Relaxed structures from a DFT study of these cases:
- V (Im-3m)
- pseudomorphic V on Rh(111)

They can include metastable forms and reference structures, such as a clean host or a free molecule. Learned potentials proposed many of the starting structures, and made any amorphous part.

Whole layers (Rh8V, net moment 0.9 μB), relaxed in r2SCAN+rVV10 with the first 2 atoms held:
9
Lattice="2.6787 0 0 1.3393 2.3198 0 0 0 37.3" pbc="T T F"
Rh 1.339 0.773 2
Rh 2.679 1.547 4.187
Rh 1.339 2.319 6.353
Rh 1.339 0.772 8.551
Rh 2.677 1.545 10.741
Rh 4.016 2.318 12.919
Rh 1.337 0.772 15.091
Rh 2.677 1.545 17.393
V 4.016 2.319 19.421

Whole layers (Rh8V, net moment 1.4 μB), relaxed in r2SCAN+rVV10 with the first 2 atoms held:
9
Lattice="2.6787 0 0 1.3393 2.3198 0 0 0 37.3" pbc="T T F"
Rh 1.339 0.773 2
Rh 2.679 1.547 4.187
Rh 2.678 0.001 6.353
Rh 1.339 0.774 8.551
Rh 2.678 1.548 10.74
Rh 2.678 0.002 12.919
Rh 1.338 0.776 15.101
Rh 2.676 1.55 17.369
V 1.335 0.778 19.385

Whole layers (Rh8V, net moment 0.6 μB), relaxed in PBEsol with the first 2 atoms held:
9
Lattice="2.673 0 0 1.3365 2.3149 0 0 0 37.2213" pbc="T T F"
Rh 1.337 0.772 1.996
Rh 2.673 1.543 4.178
Rh 1.337 2.314 6.34
Rh 1.338 0.77 8.532
Rh 2.675 1.54 10.716
Rh 1.339 2.312 12.892
Rh 1.339 0.768 15.068
Rh 2.676 1.539 17.32
V 1.34 0.768 19.344

Whole layers (Rh8V, net moment 0.6 μB), relaxed in rev-vdW-DF2 with the first 2 atoms held:
9
Lattice="2.6953 0 0 1.3476 2.3342 0 0 0 37.5313" pbc="T T F"
Rh 1.348 0.778 2.012
Rh 2.695 1.556 4.213
Rh 0 0 6.392
Rh 1.348 0.778 8.603
Rh 2.695 1.556 10.806
Rh 1.348 2.333 12.999
Rh 1.348 0.777 15.192
Rh 2.696 1.554 17.468
V 1.348 0.777 19.499

Whole layers (Rh8V, net moment 0.8 μB), relaxed in RPBE with the first 2 atoms held:
9
Lattice="2.725 0 0 1.3625 2.36 0 0 0 37.946" pbc="T T F"
Rh 1.363 0.787 2.035
Rh 2.725 1.573 4.26
Rh 2.725 0 6.46
Rh 1.362 0.787 8.697
Rh 2.724 1.574 10.924
Rh 2.724 0.002 13.141
Rh 1.361 0.789 15.358
Rh 2.723 1.576 17.669
V 1.359 0.791 19.715

Whole layers (Rh8V2, net moment 0.6 μB), relaxed in r2SCAN+rVV10 with the first 2 atoms held:
10
Lattice="2.6787 0 0 1.3393 2.3198 0 0 0 37.3" pbc="T T F"
Rh 1.339 0.773 2
Rh 2.679 1.547 4.187
Rh 2.679 0.001 6.354
Rh 1.34 0.774 8.551
Rh 2.679 1.546 10.74
Rh 0.001 0 12.92
Rh 1.34 0.774 15.103
Rh 2.679 1.56 17.357
V 1.338 0.808 19.406
V 2.677 0.79 21.461

Whole layers (Rh8V2, net moment 1.2 μB), relaxed in r2SCAN+rVV10 with the first 2 atoms held:
10
Lattice="2.6787 0 0 1.3393 2.3198 0 0 0 37.3" pbc="T T F"
Rh 1.339 0.773 2
Rh 2.679 1.547 4.187
Rh 1.339 2.319 6.353
Rh 1.339 0.772 8.551
Rh 2.677 1.546 10.741
Rh 4.016 2.318 12.92
Rh 1.338 0.771 15.103
Rh 2.684 1.537 17.358
V 1.357 0.754 19.407
V 2.007 1.923 21.461

Whole layers (Rh8V2), relaxed in PBEsol with the first 2 atoms held:
10
Lattice="2.673 0 0 1.3365 2.3149 0 0 0 37.2213" pbc="T T F"
Rh 1.337 0.772 1.996
Rh 2.673 1.543 4.178
Rh 1.336 2.314 6.34
Rh 1.335 0.771 8.532
Rh 2.669 1.543 10.716
Rh 4.005 2.314 12.893
Rh 1.332 0.77 15.071
Rh 2.678 1.536 17.312
V 1.35 0.759 19.363
V 2.008 1.922 21.397

Whole layers (Rh8V2), relaxed in rev-vdW-DF2 with the first 2 atoms held:
10
Lattice="2.6953 0 0 1.3476 2.3342 0 0 0 37.5313" pbc="T T F"
Rh 1.348 0.778 2.012
Rh 2.695 1.556 4.213
Rh 1.35 2.332 6.393
Rh 1.351 0.775 8.604
Rh 2.699 1.552 10.807
Rh 1.353 2.329 13.001
Rh 1.356 0.772 15.198
Rh 2.716 1.544 17.463
V 1.38 0.76 19.522
V 2.045 1.934 21.562

Whole layers (Rh8V2), relaxed in RPBE with the first 2 atoms held:
10
Lattice="2.725 0 0 1.3625 2.36 0 0 0 37.946" pbc="T T F"
Rh 1.363 0.787 2.035
Rh 2.725 1.573 4.26
Rh 0 0 6.46
Rh 1.362 0.787 8.696
Rh 2.723 1.575 10.923
Rh 2.723 0.003 13.141
Rh 1.361 0.789 15.361
Rh 2.732 1.571 17.657
V 1.377 0.781 19.738
V 2.045 1.969 21.814

Whole layers (Rh8V3, net moment 1.1 μB), relaxed in r2SCAN+rVV10 with the first 2 atoms held:
11
Lattice="2.6787 0 0 1.3393 2.3198 0 0 0 37.3" pbc="T T F"
Rh 1.339 0.773 2
Rh 2.679 1.547 4.187
Rh 2.678 0.002 6.353
Rh 1.336 0.777 8.552
Rh 2.674 1.551 10.741
Rh 2.674 0.006 12.92
Rh 1.333 0.779 15.102
Rh 2.678 1.549 17.362
V 1.342 0.773 19.406
V 1.965 1.982 21.559
V 3.329 1.974 23.662

Whole layers (Rh8V3), relaxed in PBEsol with the first 2 atoms held:
11
Lattice="2.673 0 0 1.3365 2.3149 0 0 0 37.2213" pbc="T T F"
Rh 1.337 0.772 1.996
Rh 2.673 1.543 4.178
Rh 0 0 6.339
Rh 1.336 0.772 8.532
Rh 2.671 1.544 10.715
Rh 2.671 0.001 12.892
Rh 1.335 0.772 15.069
Rh 2.676 1.54 17.317
V 1.338 0.769 19.358
V 1.974 1.969 21.499
V 3.329 1.965 23.571

Whole layers (Rh8V3), relaxed in rev-vdW-DF2 with the first 2 atoms held:
11
Lattice="2.6953 0 0 1.3476 2.3342 0 0 0 37.5313" pbc="T T F"
Rh 1.348 0.778 2.012
Rh 2.695 1.556 4.213
Rh 2.695 0.001 6.392
Rh 1.347 0.78 8.602
Rh 2.694 1.559 10.804
Rh 2.695 0.004 12.998
Rh 1.347 0.781 15.193
Rh 2.701 1.554 17.463
V 1.353 0.776 19.512
V 1.992 1.986 21.659
V 3.36 1.982 23.74

Whole layers (Rh8V3), relaxed in RPBE with the first 2 atoms held:
11
Lattice="2.725 0 0 1.3625 2.36 0 0 0 37.946" pbc="T T F"
Rh 1.363 0.787 2.035
Rh 2.725 1.573 4.26
Rh 2.725 0 6.46
Rh 1.361 0.787 8.697
Rh 2.723 1.575 10.923
Rh 2.723 0.002 13.14
Rh 1.36 0.788 15.359
Rh 2.727 1.57 17.663
V 1.363 0.783 19.734
V 2.003 2.006 21.917
V 3.383 2.002 24.033

Whole layers (Rh8V, net moment 0.4 μB), relaxed in r2SCAN+rVV10 with the first 2 atoms held:
9
Lattice="2.6787 0 0 1.3393 2.3198 0 0 0 37.3" pbc="T T F"
Rh 1.339 0.773 2
Rh 2.679 1.547 4.187
Rh 0.001 0 6.353
Rh 1.342 0.774 8.554
Rh 2.682 1.547 10.735
Rh 0.005 0.001 12.907
Rh 1.346 0.775 15.188
V 2.686 1.548 17.277
Rh 0.007 0.002 19.277

Whole layers (Rh8V, net moment 0.4 μB), relaxed in r2SCAN+rVV10 with the first 2 atoms held:
9
Lattice="2.6787 0 0 1.3393 2.3198 0 0 0 37.3" pbc="T T F"
Rh 1.339 0.773 2
Rh 2.679 1.547 4.187
Rh 2.678 0.001 6.354
Rh 1.338 0.774 8.554
Rh 2.676 1.548 10.736
Rh 2.675 0.002 12.908
Rh 1.334 0.777 15.191
V 2.671 1.551 17.273
Rh 1.332 0.778 19.266

Whole layers (Rh8V), relaxed in PBEsol with the first 2 atoms held:
9
Lattice="2.673 0 0 1.3365 2.3149 0 0 0 37.2213" pbc="T T F"
Rh 1.337 0.772 1.996
Rh 2.673 1.543 4.178
Rh 2.673 0 6.341
Rh 1.336 0.772 8.534
Rh 2.672 1.544 10.712
Rh 2.671 0.001 12.881
Rh 1.334 0.773 15.15
V 2.669 1.545 17.233
Rh 1.333 0.774 19.217

Whole layers (Rh8V), relaxed in rev-vdW-DF2 with the first 2 atoms held:
9
Lattice="2.6953 0 0 1.3476 2.3342 0 0 0 37.5313" pbc="T T F"
Rh 1.348 0.778 2.012
Rh 2.695 1.556 4.213
Rh 2.694 0.001 6.394
Rh 1.346 0.779 8.606
Rh 2.693 1.558 10.801
Rh 2.692 0.002 12.987
Rh 1.344 0.78 15.282
V 2.69 1.559 17.372
Rh 1.343 0.781 19.368

Whole layers (Rh8V), relaxed in RPBE with the first 2 atoms held:
9
Lattice="2.725 0 0 1.3625 2.36 0 0 0 37.946" pbc="T T F"
Rh 1.363 0.787 2.035
Rh 2.725 1.573 4.26
Rh 2.724 0.001 6.462
Rh 1.361 0.788 8.7
Rh 2.723 1.575 10.919
Rh 2.721 0.002 13.128
Rh 1.358 0.789 15.456
V 2.72 1.576 17.566
Rh 1.358 0.79 19.583
